Relaxed structures: P63cm GdInO3(10-10) on Fm-3m ScN(100)

1 cell of GdInO3(10-10) on 8 of ScN(100), with [1-210] along [011]; the film is strained by +3.6% and +0.7% in the plane and −1.6% along its normal. The learned potential PET-MAD placed the film on the substrate, for up to three pairs of terminations. DFT then relaxed up to 6 Å on each side of the interface, with the rest of the substrate held and the rest of the film rigid, and the same atoms of each slab alone.

The interface (24 Gd, 24 In, 80 N, 72 O and 80 Sc atoms), relaxed in r2SCAN+rVV10:
280
Lattice="6.3688 0 0 0 12.7375 0 0 0 56" pbc="T T F"
Sc 1.592 1.591 6.984
Sc 4.777 1.591 6.984
N 0 3.183 6.957
N 3.185 3.183 6.957
Sc 1.592 4.775 6.984
Sc 4.777 4.775 6.984
N 0 6.367 6.957
N 3.185 6.367 6.957
Sc 1.592 7.96 6.984
Sc 4.777 7.96 6.984
N 0 9.552 6.957
N 3.185 9.552 6.957
Sc 1.592 11.144 6.984
Sc 4.777 11.144 6.984
N 0 12.736 6.957
N 3.185 12.736 6.957
N 1.591 1.591 9.141
N 4.775 1.591 9.141
N 1.591 4.775 9.141
N 4.775 4.775 9.141
N 1.591 7.96 9.141
N 4.775 7.96 9.141
N 1.591 11.144 9.141
N 4.775 11.144 9.141
Sc 0.003 0 9.157
Sc 3.187 0 9.157
Sc 0.003 3.185 9.157
Sc 3.187 3.185 9.157
Sc 0.003 6.369 9.157
Sc 3.187 6.369 9.157
Sc 0.003 9.553 9.157
Sc 3.187 9.553 9.157
N 0 0 11.377
N 3.184 0 11.377
Sc 1.592 1.592 11.377
Sc 4.777 1.592 11.377
N 0 3.184 11.377
N 3.184 3.184 11.377
Sc 1.592 4.777 11.377
Sc 4.777 4.777 11.377
N 0 6.369 11.377
N 3.184 6.369 11.377
Sc 1.592 7.961 11.377
Sc 4.777 7.961 11.377
N 0 9.553 11.377
N 3.184 9.553 11.377
Sc 1.592 11.145 11.377
Sc 4.777 11.145 11.377
Sc 0 0 13.628
Sc 3.184 0 13.628
N 1.592 1.592 13.628
N 4.777 1.592 13.628
Sc 0 3.184 13.628
Sc 3.184 3.184 13.628
N 1.592 4.777 13.628
N 4.777 4.777 13.628
Sc 0 6.369 13.628
Sc 3.184 6.369 13.628
N 1.592 7.961 13.628
N 4.777 7.961 13.628
Sc 0 9.553 13.628
Sc 3.184 9.553 13.628
N 1.592 11.145 13.628
N 4.777 11.145 13.628
N 0 0 15.88
N 3.184 0 15.88
Sc 1.592 1.592 15.88
Sc 4.777 1.592 15.88
N 0 3.184 15.88
N 3.184 3.184 15.88
Sc 1.592 4.777 15.88
Sc 4.777 4.777 15.88
N 0 6.369 15.88
N 3.184 6.369 15.88
Sc 1.592 7.961 15.88
Sc 4.777 7.961 15.88
N 0 9.553 15.88
N 3.184 9.553 15.88
Sc 1.592 11.145 15.88
Sc 4.777 11.145 15.88
Sc 0 0 18.132
Sc 3.184 0 18.132
N 1.592 1.592 18.132
N 4.777 1.592 18.132
Sc 0 3.184 18.132
Sc 3.184 3.184 18.132
N 1.592 4.777 18.132
N 4.777 4.777 18.132
Sc 0 6.369 18.132
Sc 3.184 6.369 18.132
N 1.592 7.961 18.132
N 4.777 7.961 18.132
Sc 0 9.553 18.132
Sc 3.184 9.553 18.132
N 1.592 11.145 18.132
N 4.777 11.145 18.132
N 0 0 20.383
N 3.184 0 20.383
Sc 1.592 1.592 20.383
Sc 4.777 1.592 20.383
N 0 3.184 20.383
N 3.184 3.184 20.383
Sc 1.592 4.777 20.383
Sc 4.777 4.777 20.383
N 0 6.369 20.383
N 3.184 6.369 20.383
Sc 1.592 7.961 20.383
Sc 4.777 7.961 20.383
N 0 9.553 20.383
N 3.184 9.553 20.383
Sc 1.592 11.145 20.383
Sc 4.777 11.145 20.383
Sc 3.18 0.009 22.629
N 1.591 1.589 22.602
N 4.773 1.587 22.637
Sc 0.002 3.172 22.622
Sc 3.186 3.172 22.619
N 1.6 4.781 22.638
N 4.774 4.777 22.591
Sc 0.009 6.373 22.613
Sc 3.187 6.36 22.613
N 1.588 7.963 22.596
N 4.785 7.959 22.646
Sc 0.007 9.56 22.618
Sc 3.184 9.564 22.623
N 1.593 11.141 22.647
N 4.775 11.148 22.597
Sc 6.365 12.731 22.628
N 0.013 3.193 24.836
Sc 1.584 4.755 24.837
Sc 4.81 4.762 24.84
Sc 4.769 7.97 24.819
N 3.158 0.013 24.899
Sc 1.552 1.585 24.896
Sc 4.796 1.578 24.875
N 3.181 3.177 24.873
N 0.011 6.366 24.879
N 3.201 6.379 24.86
Sc 1.617 7.976 24.861
N 3.207 9.547 24.858
N 6.366 9.546 24.89
Sc 4.76 11.144 24.873
Sc 1.608 11.161 24.879
N 6.364 12.717 24.872
N 4.778 4.756 26.932
N 1.529 1.626 27.025
Sc 3.231 3.186 26.989
Sc 3.211 6.325 26.998
Sc 0.032 6.377 27.039
N 1.556 7.99 26.954
Sc 0.039 9.514 27.03
N 4.761 11.146 26.965
Sc 3.145 0.109 27.134
N 4.768 1.587 27.124
Sc 6.265 12.618 27.145
Sc 6.358 3.221 27.196
N 1.655 4.814 27.188
Sc 3.242 9.604 27.182
N 1.621 11.114 27.219
N 4.791 7.902 27.276
O 0.164 3.42 29.36
O 3.662 9.77 29.381
O 2.301 0.755 29.524
In 4.087 7.679 29.497
O 6.175 12.109 29.469
In 0.263 1.391 29.629
O 2.021 7.158 29.637
Gd 1.982 4.869 29.713
O 4.17 5.574 29.685
Gd 1.954 11.203 29.712
Gd 5.17 4.266 31.225
O 5.212 8.154 31.245
Gd 5.135 10.635 31.216
In 3.228 1.317 31.286
O 5.289 1.769 31.282
O 2.908 3.446 31.262
In 0.933 7.739 31.27
O 1.024 9.898 31.268
O 0.683 5.552 31.399
O 3.302 11.896 31.426
O 4.186 5.56 32.927
O 6.181 11.94 32.903
In 4.133 7.701 33.05
O 2.03 1.01 33.058
In 6.297 1.351 33.101
Gd 2 4.711 33.122
O 2.018 7.413 33.076
Gd 1.99 11.088 33.128
O 4.059 9.819 33.204
O 6.355 3.457 33.264
O 3.158 3.482 34.724
O 0.856 9.851 34.724
O 5.169 0.999 34.868
In 3.068 1.338 34.868
Gd 5.195 4.715 34.868
O 5.214 7.368 34.868
In 0.946 7.706 34.868
Gd 5.185 11.084 34.868
O 1.021 5.537 35.006
O 2.991 11.906 35.008
In 6.252 1.338 36.664
O 1.982 1.735 36.663
O 6.087 3.483 36.663
Gd 2.006 4.267 36.663
O 3.958 5.538 36.663
In 4.129 7.709 36.663
O 2.029 8.105 36.665
O 4.295 9.852 36.664
Gd 2.005 10.636 36.664
O 0.054 11.906 36.664
O 1.021 5.537 38.32
O 2.991 11.906 38.32
O 5.168 1 38.46
In 3.067 1.337 38.459
Gd 5.196 4.715 38.459
O 5.213 7.368 38.459
In 0.945 7.705 38.461
Gd 5.186 11.084 38.46
O 3.158 3.482 38.603
O 0.856 9.851 38.605
O 6.343 3.482 40.112
O 4.04 9.851 40.112
O 1.984 0.999 40.257
In 6.252 1.338 40.256
Gd 2.011 4.715 40.256
O 2.03 7.368 40.257
In 4.131 7.706 40.257
Gd 2.001 11.084 40.256
O 4.206 5.537 40.394
O 6.176 11.906 40.396
In 3.068 1.338 42.052
O 5.166 1.735 42.051
O 2.903 3.483 42.052
Gd 5.191 4.267 42.052
O 0.774 5.538 42.051
In 0.945 7.709 42.052
O 5.214 8.105 42.053
O 1.111 9.852 42.053
Gd 5.19 10.636 42.052
O 3.238 11.906 42.053
O 4.205 5.537 43.708
O 6.176 11.906 43.708
O 1.983 1 43.848
In 6.252 1.337 43.847
Gd 2.011 4.715 43.848
O 2.029 7.368 43.847
In 4.13 7.705 43.849
Gd 2.002 11.084 43.849
O 6.343 3.482 43.991
O 4.04 9.851 43.993
O 3.149 3.473 45.459
O 0.867 9.842 45.46
In 3.088 1.348 45.607
Gd 5.196 4.697 45.562
In 0.925 7.716 45.606
Gd 5.184 11.068 45.562
O 5.193 1.051 45.653
O 0.998 5.552 45.75
O 5.19 7.418 45.653
O 3.016 11.922 45.751
O 3.918 5.518 47.293
O 0.096 11.889 47.292
In 6.322 1.359 47.441
O 2.007 1.761 47.386
O 6.119 3.523 47.431
In 4.061 7.728 47.44
O 2.005 8.127 47.386
O 4.263 9.891 47.43
Gd 2.003 4.269 47.456
Gd 2.008 10.638 47.458
Gd 5.133 4.832 48.943
Gd 5.249 11.203 48.942
In 3.368 1.311 49.014
O 0.944 5.634 48.995
In 0.647 7.679 49.014
O 3.071 12.004 48.995
O 5.392 0.794 49.196
O 3.456 3.358 49.193
O 4.994 7.162 49.194
O 0.556 9.728 49.189

The strained slab of P63cm GdInO3(10-10) alone (24 Gd, 24 In and 72 O atoms), relaxed in r2SCAN+rVV10:
120
Lattice="6.3688 0 0 0 12.7375 0 0 0 33.6" pbc="T T F"
O 2.193 0.784 6.936
O 0.255 3.316 6.912
O 1.856 7.153 6.937
O 3.794 9.685 6.912
In 0.167 1.274 7.092
Gd 1.966 4.798 7.127
O 4.164 5.601 7.102
In 3.882 7.643 7.092
Gd 2.084 11.167 7.127
O 6.255 11.969 7.102
In 3.142 1.327 8.688
O 5.203 1.723 8.745
O 2.934 3.488 8.681
Gd 5.207 4.222 8.654
In 0.908 7.696 8.688
O 5.215 8.092 8.745
O 1.116 9.857 8.681
Gd 5.211 10.591 8.654
O 0.753 5.501 8.805
O 3.296 11.87 8.805
O 4.212 5.539 10.372
O 6.205 11.908 10.373
O 2.034 1.002 10.494
In 6.286 1.318 10.531
O 2.016 7.371 10.494
In 4.132 7.687 10.531
Gd 2.033 4.69 10.559
Gd 2.016 11.059 10.56
O 6.361 3.433 10.674
O 4.057 9.802 10.675
O 3.177 3.458 12.166
O 0.874 9.827 12.166
O 5.187 0.975 12.31
In 3.086 1.314 12.31
Gd 5.213 4.691 12.309
O 5.232 7.344 12.31
In 0.964 7.682 12.31
Gd 5.204 11.059 12.31
O 1.04 5.513 12.448
O 3.01 11.882 12.449
In 6.27 1.314 14.105
O 2 1.711 14.105
O 6.106 3.459 14.105
Gd 2.024 4.243 14.105
O 3.976 5.514 14.105
In 4.147 7.685 14.105
O 2.047 8.081 14.107
O 4.313 9.828 14.106
Gd 2.023 10.612 14.106
O 0.072 11.882 14.106
O 1.039 5.513 15.762
O 3.01 11.882 15.762
O 5.186 0.976 15.902
In 3.086 1.313 15.901
Gd 5.214 4.691 15.901
O 5.232 7.344 15.901
In 0.964 7.681 15.902
Gd 5.204 11.06 15.902
O 3.176 3.458 16.045
O 0.874 9.827 16.047
O 6.361 3.458 17.554
O 4.058 9.827 17.554
O 2.002 0.975 17.699
In 6.27 1.314 17.698
Gd 2.029 4.691 17.698
O 2.048 7.344 17.698
In 4.149 7.682 17.698
Gd 2.019 11.059 17.698
O 4.224 5.513 17.837
O 6.194 11.882 17.838
In 3.086 1.314 19.494
O 5.184 1.711 19.493
O 2.921 3.459 19.494
Gd 5.209 4.243 19.494
O 0.792 5.514 19.494
In 0.963 7.685 19.494
O 5.232 8.081 19.495
O 1.129 9.828 19.494
Gd 5.208 10.612 19.494
O 3.257 11.882 19.495
O 4.224 5.513 21.15
O 6.194 11.882 21.15
O 2.002 0.976 21.29
In 6.27 1.313 21.289
Gd 2.029 4.691 21.29
O 2.047 7.344 21.289
In 4.148 7.681 21.291
Gd 2.02 11.06 21.291
O 6.361 3.458 21.433
O 4.058 9.827 21.435
O 3.167 3.449 22.901
O 0.885 9.818 22.902
In 3.106 1.324 23.049
Gd 5.214 4.673 23.004
In 0.943 7.693 23.048
Gd 5.202 11.044 23.004
O 5.211 1.027 23.095
O 5.209 7.394 23.094
O 1.016 5.528 23.192
O 3.034 11.898 23.193
O 3.936 5.494 24.735
O 0.114 11.865 24.734
O 2.026 1.737 24.828
O 2.024 8.103 24.828
In 6.34 1.335 24.883
O 6.137 3.499 24.873
Gd 2.021 4.245 24.898
In 4.079 7.704 24.882
O 4.281 9.867 24.872
Gd 2.026 10.614 24.899
Gd 5.151 4.808 26.385
O 0.962 5.61 26.437
Gd 5.267 11.178 26.384
O 3.09 11.98 26.437
In 3.387 1.287 26.456
In 0.666 7.655 26.456
O 5.41 0.77 26.638
O 3.474 3.334 26.635
O 5.012 7.138 26.636
O 0.575 9.704 26.631
